Relaxed structures: amorphous Si64Al31Ca5 oxynitride with 58% N

A learned potential made each cell by melting and quenching, and DFT then relaxed it at 0 K.

A cell of the glass, with its volume free (Al13Ca2N33O24Si26), relaxed in r2SCAN+rVV10:
98
Lattice="10.4638 0 0 0 10.4638 0 0 0 10.4638" pbc="T T T"
O 9.132 1.685 0.143
O 2.548 9.819 0.082
Si 0.278 1.916 0.238
Si 2.845 6.634 0.238
O 0.374 8.493 0.219
N 8.056 9.558 0.236
N 3.788 1.734 0.251
N 5.116 4.21 0.426
Si 5.757 8.211 0.38
O 4.5 7.047 0.476
O 0.483 3.525 0.581
O 8.62 4.619 0.904
Al 7.807 6.094 1.135
Si 2.696 0.602 1.15
N 1.148 1.183 1.529
N 8.882 7.575 1.454
Si 10.012 4.265 1.689
N 2.157 7.11 1.685
Al 0.324 7.436 1.922
Si 7.94 9.015 1.89
Si 5.252 4.499 2.107
N 6.228 8.46 2.079
O 0.095 5.696 2.217
O 6.529 5.618 2.329
N 3.688 0.231 2.467
O 4.246 5.73 2.757
Al 4.942 9.558 3.018
Al 0.746 1.886 3.134
N 10.058 3.308 3.109
Si 2.987 6.781 3.096
N 5.036 3.282 3.218
N 8.493 9.914 3.223
Al 3.963 1.768 3.411
Al 5.657 6.918 3.378
O 6.072 0.549 3.492
O 0.252 8.122 3.541
N 3.991 8.013 3.682
O 7.834 2.315 3.801
Si 7.673 0.73 3.94
O 2.31 2.021 3.995
O 0.259 0.617 4.338
Al 9.976 9.468 4.334
Si 8.975 3.337 4.421
Ca 10.451 6.01 4.506
O 2.277 6.286 4.487
O 8.366 4.94 4.558
Si 5.044 3.448 4.947
N 6.366 6.787 5.113
Si 3.587 8.733 5.239
N 5.174 9.452 5.18
Si 5.675 0.568 5.255
Al 1.778 0.884 5.267
N 4.633 1.834 5.348
N 1.197 4.164 5.448
O 3.993 4.569 5.374
O 2.364 9.719 5.352
N 7.324 0.535 5.685
Si 2.506 5.096 5.688
Si 7.251 5.419 5.732
O 6.387 3.964 5.756
N 9.343 2.895 6.006
N 9.436 9.161 6.121
Si 5.774 8.081 6.159
Si 0.418 3.259 6.594
N 4.072 7.842 6.602
O 0.084 6.8 6.696
Si 8.052 9.891 6.843
N 1.331 1.653 6.871
Ca 7.55 2.54 7.33
N 7.885 5.608 7.308
N 2.547 5.66 7.308
N 6.89 8.63 7.313
Si 10.225 8.252 7.361
Al 9.695 5.661 7.778
Si 3.517 6.891 7.875
Al 0.076 0.55 7.968
N 8.676 0.447 8.087
N 0.351 4.212 8.124
N 0.846 9.312 8.129
O 3.734 0.622 8.345
Si 2.392 1.664 8.321
Al 7.433 7.139 8.319
O 4.961 6.245 8.355
Si 2.006 4.579 8.535
N 3.082 3.203 8.571
N 9.24 7.535 8.758
N 1.033 1.364 9.311
N 2.586 7.523 9.257
O 6.285 1.284 9.353
Si 1.64 8.911 9.568
Si 4.78 0.68 9.651
Al 7.971 0.682 9.779
Al 5.374 5.759 9.943
N 2.714 5.005 10.138
N 6.817 6.928 10.149
Si 3.68 3.44 10.2
O 5.171 9.569 10.166
Si 9.201 8.317 10.311

A cell of the glass, with its volume free (Al13Ca2N35O25Si28), relaxed in r2SCAN+rVV10:
103
Lattice="10.6888 0 0 0 10.6888 0 0 0 10.6888" pbc="T T T"
O 8.251 5.288 0.149
Al 9.795 5.987 0.204
Si 8.571 1.935 0.269
Ca 4.884 5.985 0.358
Si 5.663 9.481 0.539
N 1.871 7.164 0.676
N 7.071 2.702 0.831
N 4.542 8.266 0.815
Si 2.932 8.52 0.781
O 7.216 9.203 0.875
N 10.251 9.21 0.881
N 0.644 3.303 0.971
Si 1.004 10.147 1.034
O 5.194 0.182 1.353
Al 8.627 10.126 1.515
N 9.284 1.32 1.643
N 10.527 6.14 1.893
Si 0.697 7.782 1.883
Si 0.065 2.053 2
N 1.17 0.747 2.136
N 1.992 9.059 2.216
Si 6.514 3.439 2.283
Al 0.952 4.466 2.403
N 5.674 4.998 2.598
O 2.73 4.333 2.657
Si 4.989 0.87 2.829
N 5.091 2.587 2.769
Si 4.265 4.086 3.17
Si 2.06 10.444 3.213
O 7.826 3.833 3.288
N 8.448 9.843 3.268
N 0.01 3.035 3.413
O 3.471 0.513 3.466
Si 9.979 6.441 3.491
N 0.041 7.99 3.631
Al 6.889 5.642 3.9
N 6.012 0.334 4.033
N 8.39 6.684 3.961
Si 9.13 3.033 4.102
Si 7.695 0.251 4.232
O 0.397 5.415 4.214
Al 8.839 8.481 4.3
Ca 2.29 2.46 4.537
O 1.327 10.197 4.621
N 8.563 1.592 4.732
O 3.994 4.059 4.783
O 5.172 8.289 4.93
Si 0.595 8.805 5.119
Al 5.635 9.898 5.423
N 9.217 4.005 5.571
Si 0.009 4.847 5.722
N 6.206 5.702 5.685
O 7.465 9.913 5.712
O 1.728 7.958 5.864
N 9.793 9.03 5.893
Si 5.335 7.178 6.105
O 1.296 3.985 6.238
Al 4.387 4.809 6.312
O 2.266 1.6 6.45
Al 8.569 2.248 6.448
Al 7.729 4.845 6.532
O 10.382 6.136 6.58
N 3.86 6.551 6.706
N 7.054 3.176 6.788
Si 8.666 9.78 6.904
O 5.127 10.623 6.908
Si 2.574 7.569 7.205
O 6.143 8.069 7.206
O 10.528 2.149 7.256
Si 1.448 2.65 7.273
N 8.559 0.727 7.586
N 4.301 3.583 7.691
Si 5.929 3.157 7.968
N 3.02 9.025 8.02
O 8.403 5.554 8.085
Si 4.339 10.155 8.222
Al 10.244 6.221 8.292
O 1.459 6.94 8.267
N 8.184 9.108 8.449
Si 9.99 1.167 8.492
Si 6.667 8.255 8.74
O 3.288 0.592 8.802
N 0.26 10.447 8.816
Al 7.152 0.233 8.866
N 1.767 3.024 8.907
Si 2.023 10.191 8.932
O 6.127 1.758 9
Si 3.418 3.636 9.24
N 6.411 4.151 9.318
N 5.695 9.705 9.356
Si 7.394 5.503 9.465
O 3.213 5.247 9.626
N 6.506 6.898 9.623
N 9.713 2.398 9.694
N 0.206 5.108 9.687
O 9.853 7.35 9.651
Al 9.75 9.097 9.657
Al 1.771 6.149 9.833
Si 0.435 3.438 9.993
O 8.143 0.47 10.306
Si 5.829 2.88 10.339
N 4.229 3.042 10.594
N 2.158 9.791 10.561

A cell of the glass, with its volume free (Al13Ca2N33O24Si26), relaxed in r2SCAN+rVV10:
98
Lattice="10.5341 0 0 0 10.5341 0 0 0 10.5341" pbc="T T T"
Al 7.766 1.369 0.046
Al 1.213 7.033 0.006
Si 2.983 8.964 0.028
N 3.838 4.333 0.146
N 7.641 3.212 0.157
Si 9.259 8.588 0.531
N 10.059 7.123 0.716
O 9.552 1.602 0.827
Al 6.206 9.408 0.801
N 3.695 1.575 1.015
N 6.837 0.465 1.276
Al 9.039 3.217 1.279
Al 10.457 0.197 1.373
N 2.188 8.143 1.364
Ca 4.275 6.229 1.527
O 7.608 6.427 1.494
Al 3.498 3.324 1.675
N 9.191 9.487 1.947
O 1.889 3.916 1.996
Al 9.319 6.175 2.089
N 9.769 4.447 2.311
N 1.361 0.664 2.394
Si 3.095 0.714 2.361
Si 7.813 10.335 2.477
O 4.39 4.333 2.774
N 6.503 8.932 2.818
N 3.748 9.735 2.943
Al 7.079 7.189 2.996
Si 2.546 8.494 3.009
Si 0.751 4.326 3.067
N 8.439 0.943 3.544
O 3.45 7.126 3.464
O 6.153 5.902 3.588
O 8.707 7.007 3.7
N 3.163 1.791 3.755
Si 1.357 1.529 3.89
Si 5.214 9.539 3.905
Si 5.375 4.576 4.029
N 1.112 5.646 4.032
O 0.775 3.034 4.155
N 5.945 3.055 4.441
N 1.563 8.569 4.476
N 5.631 0.493 4.579
Si 4.666 1.877 4.642
Al 7.175 1.642 4.735
Si 9.302 0.361 4.934
N 0.523 0.55 5.042
Si 3.922 6.931 5.03
Si 1.019 6.969 4.971
O 8.981 9.277 5.031
O 4.38 5.344 5.202
Si 8.737 7.703 5.212
N 4.939 8.307 5.18
Ca 2.391 4.204 5.808
Si 1.452 9.831 5.76
O 7.292 7.405 5.938
N 8.388 1.204 6.039
O 2.472 6.742 6.03
N 10.148 7.106 5.965
O 4.143 2.339 6.147
O 2.886 0.015 6.267
Si 5.88 8.066 6.633
O 1.854 2.312 7.049
Si 3.245 1.384 7.077
N 0.872 9.256 7.27
Si 10.37 7.922 7.459
N 4.631 7.41 7.615
Al 8.605 1.475 7.748
O 6.501 9.17 7.653
Al 2.741 6.727 7.883
O 8.321 3.125 8.007
O 8.967 8.536 7.989
O 0.228 4.076 8.078
O 10.439 1.271 8.348
Si 0.851 2.595 8.32
N 3.238 4.962 8.336
N 0.573 6.803 8.492
O 3.868 1.331 8.567
O 6.039 4.101 8.683
Si 7.739 9.37 8.7
Al 0.694 10.222 8.86
N 7.904 0.44 9.034
Si 10.265 5.396 8.998
Si 7.631 3.942 9.174
Si 4.781 4.886 9.314
N 8.576 5.437 9.301
Si 4.659 7.638 9.316
N 2.868 7.519 9.564
N 1.853 2.65 9.679
Si 2.427 4.277 9.738
N 2.205 10.371 9.944
Si 2.998 1.343 10.007
N 5.563 6.332 9.964
O 1.061 5.165 10.218
N 7.638 8.477 10.244
Al 7.428 6.578 10.261
O 10.305 9.632 10.253
N 4.713 8.961 10.444

A cell of the glass, with its volume free (Al13Ca2N33O24Si26), relaxed in r2SCAN+rVV10:
98
Lattice="10.3436 0 0 0 10.3436 0 0 0 10.3436" pbc="T T T"
Al 8.181 1.813 0.105
Si 5.588 0.807 0.198
Al 3.412 3.55 0.319
O 2.938 7.858 0.494
Al 4.812 7.863 0.478
O 8.251 8.87 0.452
N 7.848 3.68 0.611
O 2.666 5.093 0.573
O 0.649 9.446 0.564
N 6.369 6.977 0.66
N 0.082 4.592 0.837
Si 9.79 6.234 0.806
O 5.155 9.7 0.965
Si 6.184 3.616 1.153
N 9.27 1.054 1.442
O 0.583 7.219 1.437
Al 9.445 9.553 1.376
N 6.06 1.877 1.516
Si 1.752 8.608 1.453
O 2.651 10.058 1.61
N 2.325 2.834 1.745
Si 1.612 4.518 1.68
Si 8.989 4.288 1.753
N 8.706 5.938 2.158
Al 6.819 6.254 2.326
Si 4.097 9.843 2.273
N 5.956 4.499 2.618
O 4.334 8.332 2.807
Si 9.357 1.717 2.917
O 9.33 3.305 3.012
O 9.425 8.887 2.982
Si 5.901 1.265 3.126
N 4.234 0.925 3.181
Si 2.893 2.097 3.234
N 1.459 5.34 3.151
Al 0.323 6.978 3.284
N 1.731 8.362 3.293
O 6.756 10.296 3.358
O 6.38 7.072 3.794
N 1.618 1.079 3.968
Al 8.248 9.645 4.026
Si 5.302 3.916 4.127
N 3.535 3.481 4.156
Al 3.388 7.688 4.181
O 6.245 2.376 4.331
N 9.018 1.045 4.396
Si 1.791 9.725 4.364
Si 2.331 4.807 4.498
O 10.176 6.944 4.909
N 3.291 6.099 5.112
O 3.199 9.287 5.149
Al 0.347 1.218 5.299
Si 6.759 7.397 5.319
N 7.924 8.654 5.445
Al 7.791 1.975 5.55
N 5.73 4.727 5.55
O 1.165 4.342 5.634
N 8.414 3.687 5.727
O 0.704 9.792 5.703
Si 9.066 7.462 5.94
N 7.831 6.323 6.134
Si 10.008 3.898 6.343
Si 4.548 5.812 6.281
N 5.32 7.386 6.327
Si 7.282 4.77 6.407
N 0.104 2.273 6.695
Al 3.56 9.865 6.868
N 7.947 0.904 7.07
O 2.961 1.125 7.2
N 9.98 7.842 7.348
Si 0.716 9.16 7.365
N 5.314 9.9 7.396
Si 9.447 1.423 7.812
O 4.974 2.698 7.815
N 9.895 4.891 7.761
N 4.164 5.237 7.82
Si 5.558 8.243 7.796
N 2.302 8.843 7.78
Ca 1.97 4.535 7.964
N 7 4.454 8.089
Si 6.883 10.291 8.059
O 0.044 0.08 8.184
Si 3.74 1.856 8.382
Si 10.107 6.484 8.359
Si 5.368 4.185 8.506
N 7.069 8.493 8.522
Al 8.586 4.124 9.032
O 1.301 6.508 8.959
Al 2.696 7.589 9.019
O 4.509 7.766 9.013
N 9.352 2.376 9.18
O 2.629 2.808 9.193
N 6.912 0.784 9.573
N 8.966 6.538 9.69
O 4.169 1.028 9.756
Si 7.576 7.691 9.971
N 5.14 3.859 10.201
Ca 1.077 1.309 10.339

A cell of the glass, with its volume free (Al13Ca2N35O25Si28), relaxed in r2SCAN+rVV10:
103
Lattice="10.6153 0 0 0 10.6153 0 0 0 10.6153" pbc="T T T"
N 1.254 5.983 0.031
O 8.582 2.71 0.105
Si 2.365 7.303 0.108
Si 7.754 5.907 0.18
N 3.817 6.432 0.234
N 6.383 4.84 0.276
Al 2.721 4.931 0.438
Si 5.409 6.255 0.659
Al 6.861 3.162 0.797
N 5.43 2.04 1.138
Al 8.991 9.742 1.279
O 9.897 0.587 1.471
Si 9.339 2.123 1.506
O 1.941 7.992 1.598
O 0.078 2.956 1.847
N 8.335 5.784 1.797
O 9.795 8.328 1.816
N 7.152 9.732 1.865
O 3.162 4.496 2.043
Al 6.509 0.97 2.192
O 2.648 1.936 2.247
Al 4.173 2.917 2.213
Ca 1.608 10.328 2.296
N 7.888 2.313 2.405
N 5.538 6.505 2.376
Si 9.326 6.977 2.57
O 3.878 9.39 2.613
Si 1.296 2.625 2.913
Si 7.047 6.051 3.007
N 0.136 6.271 3.141
Si 1.405 7.457 3.112
Al 4.334 7.625 3.113
Si 7.207 8.914 3.525
N 7.965 7.4 3.618
N 5.727 0.727 3.818
N 4.548 3.816 3.808
Si 3.116 4.773 3.768
O 0.849 1.375 3.875
N 1.574 3.968 3.909
N 2.841 6.67 3.875
Si 4.652 10.059 3.881
Al 8.025 3.267 3.982
O 6.917 4.682 3.986
N 1.164 8.857 3.981
O 5.602 8.651 4.082
Si 0.219 4.952 4.322
N 9.55 3.944 4.644
N 7.871 9.933 4.766
Si 6.851 0.693 5.142
Si 5.357 4.589 5.084
O 3.635 10.165 5.116
O 5.71 6.175 5.427
Al 1.412 1.551 5.527
N 7.678 2.146 5.494
N 3.359 5.026 5.636
Si 0.916 9.009 5.608
N 0.746 5.882 5.69
Si 2.357 6.441 5.71
N 3.156 1.967 6.077
N 9.947 8.329 6.087
Al 9.316 2.956 6.177
Si 8.371 9.041 6.191
O 1.132 10.526 6.211
Si 4.039 0.534 6.391
N 5.786 0.382 6.495
N 5.345 3.644 6.534
O 7.258 7.913 6.48
Si 3.607 3.565 6.604
O 0.155 2.103 6.655
O 8.896 5.843 6.747
Si 10.238 6.71 6.669
N 2.082 8.022 6.651
Si 6.094 6.879 6.85
Al 6.736 2.677 7.15
O 4.837 7.619 7.475
N 8.091 10.101 7.558
N 8.331 3.507 7.761
O 3.729 10.331 7.768
O 2.74 3.936 7.909
O 6.664 5.798 7.938
Al 3.521 8.599 7.888
Al 0.71 0.694 7.966
Si 8.164 5.196 8.043
Si 6.534 0.063 8.051
N 0.251 6.73 8.264
Si 1.073 8.185 8.389
N 0.168 9.574 8.486
O 6.422 1.612 8.603
Si 9.249 10.127 8.836
O 9.691 1.123 8.879
N 1.952 1.448 8.969
Al 9.424 2.845 9.136
Si 1.888 3.088 9.064
N 0.335 3.853 9.184
N 2.445 8.316 9.376
O 5.957 9.816 9.428
Si 0.099 5.519 9.5
N 8.897 5.579 9.583
Ca 4.077 1.282 9.805
N 8.486 9.524 10.19
O 2.942 3.406 10.317
Si 6.938 8.99 10.534
N 6.673 7.33 10.612

A cell of the glass, with its volume free (Al13Ca2N33O24Si26), relaxed in r2SCAN+rVV10:
98
Lattice="10.328 0 0 0 10.328 0 0 0 10.328" pbc="T T T"
O 7.991 0.058 0.184
O 1.901 9.771 0.195
N 1.753 6.746 0.264
Si 1.06 8.394 0.42
Al 8.534 8.759 0.368
Al 1.503 1.19 0.579
Al 9.61 4.226 0.736
N 8.468 5.667 0.735
O 5.567 1.2 0.898
Si 6.247 2.688 1.18
N 7.989 2.48 1.319
O 3.927 5.356 1.322
N 5.579 8.728 1.439
Si 2.732 6.38 1.605
Si 5.705 0.001 1.941
N 8.319 8.342 2.091
N 10.242 3.253 2.195
O 3.266 7.774 2.207
Al 8.412 6.551 2.302
O 0.853 8.648 2.281
N 1.702 1.203 2.426
O 5.607 3.282 2.511
Si 9.015 2.167 2.774
Si 4.569 8.46 2.768
O 4.263 10.146 2.88
O 6.909 0.274 2.987
N 9.499 0.439 3.011
O 2.699 3.488 2.967
O 1.931 5.919 2.965
Si 1.272 2.78 3.107
Si 0.838 10.245 3.12
Si 8.228 9.545 3.249
O 7.278 5.147 3.326
N 9.581 6.412 3.661
Al 0.828 7.157 3.707
Si 5.93 4.266 3.757
Al 3.05 4.848 3.922
N 4.734 5.421 4.087
O 5.12 7.972 4.209
Al 3.419 0.712 4.306
O 8.542 2.667 4.287
Al 8.382 5.617 4.627
N 1.776 10.069 4.567
N 0.76 2.893 4.784
N 7.889 9.074 4.839
O 4.987 0.507 5.116
O 6.04 3.365 5.057
Si 5.211 6.599 5.193
O 3.464 2.25 5.287
N 1.687 7.436 5.332
Si 9.579 3.125 5.522
Al 6.517 10.135 5.504
O 2.481 4.834 5.634
N 6.936 6.35 5.78
Si 1.863 9.026 5.894
Al 5.256 2.095 6.018
Al 2.106 3.055 5.99
N 8.977 4.709 6.084
Si 7.664 8.004 6.153
Si 2.425 6.313 6.414
N 6.941 1.253 6.523
N 4.144 6.769 6.568
O 3.366 9.265 6.578
N 6.198 8.732 6.759
Si 7.477 5.086 7.004
N 9.146 7.762 6.999
N 9.629 2.408 7.126
Si 4.608 8.306 7.282
O 0.976 9.418 7.284
Si 8.288 1.431 7.441
O 6.311 4.097 7.491
Al 9.802 6.076 7.479
N 1.879 2.651 7.753
N 1.358 6.143 7.752
O 8.808 10.235 7.892
N 4.66 2.2 7.985
Si 9.852 8.962 7.983
N 8.228 5.633 8.38
Ca 2.88 0.037 8.548
Si 0.346 2.789 8.549
Si 6.094 2.939 8.632
Ca 6.434 10.18 8.673
Si 3.24 2.897 8.776
N 7.57 2.068 8.932
N 4.514 8.767 8.897
N 3.264 4.59 9.249
Si 1.692 5.433 9.278
N 0.39 4.292 9.513
O 7.334 7.928 9.703
N 10.067 8.512 9.674
Si 7.482 6.188 9.777
N 10.241 1.677 9.864
N 5.754 6.138 9.899
O 2.838 1.917 10.037
Al 5.495 7.904 10.134
N 5.677 3.554 10.182
Si 4.658 4.939 10.225
Si 8.563 1.542 10.255
